Relaxed structures from a DFT study of these cases:
- the reaction Hf(py)* + pyridine(g) → Hf(py)2* (py = pyridine) at a top Hf atom (originally bonded to 6 F) on HfF4(100)
- the reaction Hf(py)2* + 4 F* → Hf vacancy + HfF4(py)2(g) (py = pyridine) at a top Hf atom (originally bonded to 6 F) on HfF4(100)
- the reaction Hf* + 4 F* → Hf vacancy + HfF4(g) at a top Hf atom (originally bonded to 6 F) on HfF4(100)
- the reaction Hf* + 4 F* + 2 pyridine(g) → Hf vacancy + HfF4(py)2(g) (py = pyridine) at a top Hf atom (originally bonded to 6 F) on HfF4(100)
- the etch reaction HfF4(s) + 2 pyridine(g) → HfF4(py)2(g) (py = pyridine) of bulk HfF4 (C2/c)
- a top Hf atom (originally bonded to 6 F) carrying 1 py (py = pyridine) on HfF4(100)
- a top Hf atom (originally bonded to 6 F) carrying 2 py (py = pyridine) on HfF4(100)

They can include metastable forms and reference structures, such as a clean host or a free molecule. Learned potentials proposed many of the starting structures, and made any amorphous part.

A slab (C10F128H10Hf32N2), relaxed in r2SCAN+rVV10 with the first 54 atoms held:
182
Lattice="12.5099 0 0 -3.1301 12.1119 0 0 0 32.5" pbc="T T F"
F 6.862 3.337 6
F -0.847 4.198 6.009
F -0.958 9.393 6
F 3.844 10.254 6.009
F 12.185 1.041 6.611
F 3.534 3.062 6.595
F 4.365 7.097 6.611
F 8.224 9.118 6.595
F 9.27 5.714 6.898
F 1.45 11.769 6.898
F 7.005 0.626 7.086
F -0.815 6.682 7.086
F 9.272 3.13 7.294
F 1.452 9.186 7.294
Hf 7.364 2.529 7.61
Hf 10.753 4.718 7.566
Hf -0.456 8.585 7.61
Hf 2.933 10.774 7.566
F 1.586 2.205 8.095
F 6.276 8.261 8.095
F 4.196 5.037 8.199
F 8.885 11.093 8.199
F 5.468 2.561 8.308
F 10.158 8.617 8.308
F 11.482 2.902 8.389
F 3.661 8.958 8.389
Hf -0.117 1.059 8.47
Hf 3.429 3.119 8.461
Hf 4.573 7.115 8.47
Hf 8.118 9.175 8.461
F 7.421 4.031 8.985
F -0.319 5.206 9.028
F -0.399 10.087 8.985
F 4.371 11.262 9.028
F 1.973 4.347 9.243
F 6.662 10.404 9.243
F 10.512 0.708 9.254
F 3.602 1.217 9.28
F 8.157 1.512 9.276
F 6.129 6.044 9.302
F 2.691 6.764 9.254
F 8.292 7.274 9.28
F 0.337 7.568 9.277
F -1.691 12.1 9.302
F 9.638 5.04 9.384
F 1.818 11.096 9.384
F 0.243 1.979 10.409
F 4.248 3.604 10.396
Hf 7.881 5.522 10.368
Hf 1.084 5.927 10.354
F 4.932 8.034 10.41
F 8.938 9.661 10.396
Hf 0.06 11.578 10.368
Hf 5.774 11.983 10.354
F 7.154 0.312 11.413
F 0.61 4.202 11.444
F 6.289 4.602 11.424
F 2.782 5.405 11.409
F -0.665 6.349 11.421
F -1.535 10.644 11.407
F 7.469 11.457 11.412
F 4.671 0.403 11.494
F 2.285 0.907 11.524
F 9.428 1.511 11.526
F 8.66 3.911 11.465
F 9.348 6.439 11.519
F 6.978 6.98 11.522
F 1.623 7.582 11.495
F 0.843 9.984 11.472
F 5.301 10.259 11.453
F 0.005 0.386 12.344
Hf 0.913 2.278 12.337
F 2.785 3.072 12.33
Hf 4.383 4.427 12.311
Hf 5.605 8.322 12.336
Hf 9.077 10.481 12.302
F 4.692 6.448 12.351
F 7.469 9.141 12.367
F 11.418 2.568 12.716
F 3.606 8.638 12.7
F 9.843 8.622 12.743
F 5.166 2.577 12.757
Hf 5.956 0.71 13.107
F 7.549 2.069 13.119
Hf 9.425 2.879 13.13
F 10.345 4.748 13.077
Hf 10.656 6.767 13.128
F -0.275 8.128 13.052
Hf 1.611 8.915 13.119
F 2.502 10.811 13.089
F 0.902 3.634 13.916
F 3.169 4.875 13.937
F 5.592 9.663 13.936
F -2.114 10.805 13.915
F 4.482 11.824 13.913
F 3.997 0.504 13.962
F 9.744 0.99 14.024
F 1.608 1.222 14.028
F 8.086 4.202 14.029
F 5.677 4.783 13.959
F -0.228 5.803 13.986
F 8.741 6.568 14.043
F 1.899 7.035 13.976
F 7.872 10.982 13.962
F 6.289 7.263 14.058
F 0.263 10.198 14.053
F 6.061 1.397 15.045
F -1.695 7.561 15.048
F 2.384 9.237 15.043
Hf 6.121 11.33 15.05
F 10.181 3.204 15.062
Hf 1.473 5.282 15.1
Hf 7.133 5.689 15.133
Hf -0.67 11.731 15.072
F 7.063 9.742 16.005
F 8.319 0.777 16.112
F 2.269 3.647 16.057
F -2.467 12.105 16.107
F 6.748 3.848 16.162
F -0.17 4.428 16.153
F 2.966 6.107 16.216
F 0.556 6.823 16.205
F -1.094 10.004 16.237
F 4.561 10.449 16.166
F 1.11 11.28 16.167
F 8.874 5.182 16.262
F 2.819 1.153 16.392
F 5.485 5.951 16.389
F 7.595 7.258 16.377
F 10.576 0.013 16.465
Hf 6.89 1.979 16.975
Hf 10.475 4.112 16.971
Hf -0.902 8.062 16.98
Hf 2.648 10.163 16.956
F 4.888 2.318 17.149
F 9.598 8.447 17.146
F 11.53 2.29 17.181
F 0.955 8.991 17.247
F 6.25 0.041 17.321
F 8.815 2.872 17.282
F 10.893 6.124 17.315
F 3.578 8.348 17.255
Hf 12.039 0.44 17.821
Hf 7.63 8.834 17.812
Hf 2.868 2.641 17.854
F 3.876 4.42 17.934
Hf 4.144 6.501 18.007
F 5.888 7.746 18.083
F 8.948 10.57 18.118
F 1.334 1.068 18.387
F 1.373 3.617 18.527
F 6.494 10.211 18.537
H 7.327 5.817 18.558
F 2.368 6.294 18.689
F 2.589 10.219 18.846
F 6.907 2.109 18.859
F 10.509 4.08 18.861
F -0.894 8.175 18.864
C 6.875 5.318 19.404
F 8.205 8.03 19.448
F 11.181 0.708 19.475
F 3.595 2.094 19.522
N 5.543 5.416 19.515
H 1.97 7.805 20.013
N 4.034 7.772 20.063
H 8.722 4.571 20.171
C 7.652 4.627 20.315
H 6.088 7.871 20.329
C 4.938 4.79 20.54
H 3.858 4.872 20.588
C 2.839 8.136 20.56
C 5.133 8.179 20.725
C 7.024 3.993 21.375
C 5.642 4.071 21.485
C 2.705 8.899 21.707
C 5.079 8.95 21.87
H 1.713 9.167 22.045
H 7.603 3.428 22.094
H 5.106 3.572 22.279
H 6.003 9.252 22.344
C 3.841 9.322 22.375
H 3.767 9.931 23.267

A slab (C10F128H10Hf32N2), relaxed in r2SCAN+rVV10 with the first 54 atoms held:
182
Lattice="12.5099 0 0 -3.1301 12.1119 0 0 0 32.5" pbc="T T F"
F 6.862 3.337 6
F -0.847 4.198 6.009
F -0.958 9.393 6
F 3.844 10.254 6.009
F 12.185 1.041 6.611
F 3.534 3.062 6.595
F 4.365 7.097 6.611
F 8.224 9.118 6.595
F 9.27 5.714 6.898
F 1.45 11.769 6.898
F 7.005 0.626 7.086
F -0.815 6.682 7.086
F 9.272 3.13 7.294
F 1.452 9.186 7.294
Hf 7.364 2.529 7.61
Hf 10.753 4.718 7.566
Hf -0.456 8.585 7.61
Hf 2.933 10.774 7.566
F 1.586 2.205 8.095
F 6.276 8.261 8.095
F 4.196 5.037 8.199
F 8.885 11.093 8.199
F 5.468 2.561 8.308
F 10.158 8.617 8.308
F 11.482 2.902 8.389
F 3.661 8.958 8.389
Hf -0.117 1.059 8.47
Hf 3.429 3.119 8.461
Hf 4.573 7.115 8.47
Hf 8.118 9.175 8.461
F 7.421 4.031 8.985
F -0.319 5.206 9.028
F -0.399 10.087 8.985
F 4.371 11.262 9.028
F 1.973 4.347 9.243
F 6.662 10.404 9.243
F 10.512 0.708 9.254
F 3.602 1.217 9.28
F 8.157 1.512 9.276
F 6.129 6.044 9.302
F 2.691 6.764 9.254
F 8.292 7.274 9.28
F 0.337 7.568 9.277
F -1.691 12.1 9.302
F 9.638 5.04 9.384
F 1.818 11.096 9.384
F 0.243 1.979 10.409
F 4.248 3.604 10.396
Hf 7.881 5.522 10.368
Hf 1.084 5.927 10.354
F 4.932 8.034 10.41
F 8.938 9.661 10.396
Hf 0.06 11.578 10.368
Hf 5.774 11.983 10.354
F 0.608 4.208 11.448
F 6.295 4.587 11.41
F 2.787 5.405 11.409
F -0.685 6.376 11.376
F 5.299 10.252 11.442
F -1.539 10.661 11.422
F 7.462 11.459 11.421
F 7.173 0.298 11.45
F 4.66 0.402 11.511
F 2.288 0.923 11.516
F 9.446 1.531 11.491
F 8.685 3.927 11.474
F 9.357 6.435 11.507
F 6.977 6.964 11.534
F 1.601 7.56 11.534
F 0.828 9.963 11.452
Hf 0.922 2.266 12.332
Hf 4.396 4.43 12.301
F 4.7 6.449 12.349
Hf 5.598 8.333 12.339
F 7.465 9.129 12.349
Hf 9.066 10.481 12.319
F -0.003 0.389 12.351
F 2.792 3.086 12.352
F 5.166 2.582 12.745
F 11.429 2.572 12.722
F 3.594 8.629 12.701
F 9.849 8.622 12.752
F 2.512 10.809 13.022
Hf 5.94 0.719 13.143
F 7.552 2.055 13.105
Hf 9.433 2.845 13.12
Hf 10.672 6.761 13.088
F -0.28 8.149 13.088
Hf 1.602 8.951 13.122
F 10.35 4.751 13.154
F -0.115 5.806 13.806
F 0.931 3.61 13.912
F 5.715 4.784 13.931
F 3.194 4.934 13.946
F 5.551 9.697 13.919
F -2.144 10.817 13.939
F 4.046 0.495 14.039
F 9.691 0.914 13.951
F 1.617 1.205 14.026
F 8.092 4.183 13.987
F 8.707 6.606 13.966
F 1.945 7.101 14.046
F 0.263 10.249 14.042
F 7.851 10.916 13.974
F 6.29 7.287 14.068
F 4.367 11.838 14.068
Hf 1.453 5.292 15.026
F -1.697 7.387 15.044
F 6.049 1.558 15.06
F 10.128 3.084 15.06
Hf 7.216 5.688 15.059
F 2.384 9.325 15.052
Hf 6.112 11.33 15.105
Hf -0.721 11.738 15.137
F 2.323 3.715 16.018
F -0.209 4.453 15.994
F 6.923 9.644 16.035
F 9.008 5.196 16.126
F 8.315 0.814 16.175
F 6.79 3.951 16.198
F 5.422 5.956 16.22
F 0.535 6.801 16.163
F -1.116 9.878 16.161
F 4.531 10.474 16.257
F 0.989 11.233 16.283
F -2.391 12.077 16.254
F 7.514 12.06 16.344
F 2.892 1.227 16.356
F 2.85 6.139 16.356
F 7.533 7.155 16.458
Hf 6.863 2.037 16.986
Hf 10.52 4.019 16.961
Hf -0.925 8.001 16.973
Hf 2.61 10.189 16.975
F 11.647 2.301 17.081
F 9.585 8.308 17.097
F 4.854 2.566 17.211
F 3.571 8.328 17.235
F 6.13 0.102 17.268
F 8.766 2.957 17.312
F 0.967 8.926 17.284
F -1.546 6.044 17.389
Hf 2.758 2.705 17.833
Hf 4.292 6.489 17.792
Hf 7.659 8.826 17.826
F 8.877 10.48 17.867
Hf 11.93 0.421 18.032
F 3.624 4.63 18.134
F 5.823 7.745 18.155
F 1.281 1.362 18.271
F 1.293 3.862 18.393
H 7.43 5.85 18.386
F 10.236 0.925 18.727
F 6.511 10.107 18.677
F 6.855 2.087 18.871
F 10.623 3.996 18.854
F -0.929 8.16 18.86
F 2.659 10.185 18.869
H 1.541 5.822 19.134
C 7.002 5.353 19.243
N 5.665 5.414 19.372
F 8.235 7.932 19.406
F 3.501 2.287 19.532
N 3.122 7.083 19.623
C 1.871 6.61 19.804
F 9.284 12.077 19.815
H 8.883 4.663 19.973
C 7.816 4.691 20.141
H 4.591 8.409 20.243
C 5.109 4.772 20.418
C 3.594 8.037 20.447
H 4.031 4.796 20.487
C 1.054 7.086 20.81
H 0.048 6.701 20.9
C 7.233 4.047 21.219
C 5.854 4.088 21.356
C 2.834 8.541 21.483
C 1.543 8.066 21.663
H 7.844 3.501 21.927
H 3.247 9.317 22.113
H 5.345 3.579 22.162
H 0.917 8.464 22.451

A slab (C10F128H10Hf32N2), relaxed in r2SCAN+rVV10 with the first 54 atoms held:
182
Lattice="12.5099 0 0 -3.1301 12.1119 0 0 0 32.5" pbc="T T F"
F 6.862 3.337 6
F -0.847 4.198 6.009
F -0.958 9.393 6
F 3.844 10.254 6.009
F 12.185 1.041 6.611
F 3.534 3.062 6.595
F 4.365 7.097 6.611
F 8.224 9.118 6.595
F 9.27 5.714 6.898
F 1.45 11.769 6.898
F 7.005 0.626 7.086
F -0.815 6.682 7.086
F 9.272 3.13 7.294
F 1.452 9.186 7.294
Hf 7.364 2.529 7.61
Hf 10.753 4.718 7.566
Hf -0.456 8.585 7.61
Hf 2.933 10.774 7.566
F 1.586 2.205 8.095
F 6.276 8.261 8.095
F 4.196 5.037 8.199
F 8.885 11.093 8.199
F 5.468 2.561 8.308
F 10.158 8.617 8.308
F 11.482 2.902 8.389
F 3.661 8.958 8.389
Hf -0.117 1.059 8.47
Hf 3.429 3.119 8.461
Hf 4.573 7.115 8.47
Hf 8.118 9.175 8.461
F 7.421 4.031 8.985
F -0.319 5.206 9.028
F -0.399 10.087 8.985
F 4.371 11.262 9.028
F 1.973 4.347 9.243
F 6.662 10.404 9.243
F 10.512 0.708 9.254
F 3.602 1.217 9.28
F 8.157 1.512 9.276
F 6.129 6.044 9.302
F 2.691 6.764 9.254
F 8.292 7.274 9.28
F 0.337 7.568 9.277
F -1.691 12.1 9.302
F 9.638 5.04 9.384
F 1.818 11.096 9.384
F 0.243 1.979 10.409
F 4.248 3.604 10.396
Hf 7.881 5.522 10.368
Hf 1.084 5.927 10.354
F 4.932 8.034 10.41
F 8.938 9.661 10.396
Hf 0.06 11.578 10.368
Hf 5.774 11.983 10.354
F 7.155 0.306 11.407
F 0.608 4.203 11.447
F 6.286 4.604 11.426
F 2.78 5.398 11.414
F -0.664 6.36 11.418
F 0.837 9.956 11.439
F -1.531 10.656 11.412
F 7.472 11.457 11.408
F 4.663 0.401 11.493
F 2.29 0.931 11.514
F 9.435 1.513 11.525
F 8.656 3.918 11.476
F 9.355 6.442 11.504
F 6.983 6.981 11.522
F 1.622 7.559 11.518
F 5.305 10.258 11.455
F 0.008 0.393 12.341
Hf 0.912 2.284 12.337
Hf 4.386 4.429 12.32
F 4.698 6.443 12.339
Hf 5.607 8.319 12.338
Hf 9.078 10.484 12.303
F 2.788 3.09 12.378
F 7.474 9.138 12.375
F 5.175 2.576 12.738
F 11.421 2.569 12.725
F 3.606 8.622 12.703
F 9.857 8.622 12.73
F 2.516 10.809 13.022
Hf 5.964 0.709 13.099
F 7.553 2.06 13.091
Hf 9.422 2.875 13.14
F 10.336 4.745 13.078
Hf 10.643 6.757 13.117
F -0.266 8.115 13.101
Hf 1.608 8.923 13.103
F 0.901 3.637 13.932
F 5.587 9.665 13.931
F -2.129 10.819 13.914
F 4.462 11.819 13.949
F 4.035 0.529 13.978
F 9.729 0.988 14.029
F 1.626 1.23 14.016
F 5.672 4.769 13.968
F 3.181 4.946 13.972
F -0.223 5.788 13.967
F 8.703 6.544 14.006
F 0.253 10.256 13.967
F 7.868 10.989 13.95
F 8.077 4.166 14.067
F 1.923 7.053 14.05
F 6.268 7.258 14.063
F 6.095 1.44 15.033
F -1.763 7.524 15.033
F 2.346 9.302 14.993
F 10.204 3.203 15.066
Hf 1.463 5.283 15.111
Hf 6.131 11.312 15.06
Hf -0.657 11.745 15.056
Hf 7.116 5.69 15.157
F 2.375 3.628 15.977
F 7.085 9.725 15.982
F 0.698 0.012 16.107
F 8.357 0.763 16.134
F 0.47 6.855 16.135
F 6.747 3.864 16.209
F -0.149 4.431 16.174
F 8.899 5.183 16.244
F -1.103 9.997 16.161
F 4.585 10.434 16.189
F 1.092 11.251 16.161
F 2.864 1.157 16.384
F 5.418 5.974 16.389
F 7.588 7.227 16.384
F 7.484 12.106 16.451
F 2.687 6 16.62
Hf -0.961 8.086 16.928
Hf 2.648 10.129 16.943
Hf 6.918 1.95 16.956
Hf 10.48 4.116 16.98
F 3.509 8.264 16.998
F 4.922 2.325 17.148
F 9.553 8.482 17.052
F 11.514 2.287 17.176
F 0.92 8.965 17.225
F 6.242 0.022 17.271
F 8.818 2.882 17.29
F 10.894 6.137 17.347
Hf 12.062 0.439 17.823
Hf 2.922 2.674 17.805
Hf 7.628 8.846 17.819
F 5.854 7.867 17.968
F 4.021 4.433 18.052
Hf 4.157 6.585 18.098
F 9.021 10.58 18.136
F 1.343 1.138 18.353
F 1.385 3.682 18.352
H 6.366 4.378 18.501
F 6.578 10.293 18.529
F 6.951 2.017 18.845
F -1.008 8.284 18.813
F 2.554 10.164 18.815
F 10.532 4.077 18.872
H 1.275 7.326 18.959
C 6.547 4.913 19.42
F 3.847 7.931 19.432
F 8.214 7.948 19.392
F 11.236 0.746 19.487
F 3.562 2.093 19.498
N 2.548 5.847 19.633
C 1.368 6.483 19.633
N 5.682 5.902 19.692
H 8.26 3.771 19.984
C 7.596 4.578 20.256
H -0.619 6.64 20.385
H 3.703 4.368 20.498
C 2.743 4.864 20.521
C 0.322 6.114 20.459
C 5.84 6.595 20.835
H 5.134 7.395 21.001
C 1.76 4.458 21.406
C 0.52 5.075 21.357
C 7.753 5.294 21.433
C 6.855 6.309 21.728
H -0.282 4.753 22.009
H 1.968 3.649 22.092
H 8.564 5.06 22.111
H 6.943 6.896 22.632
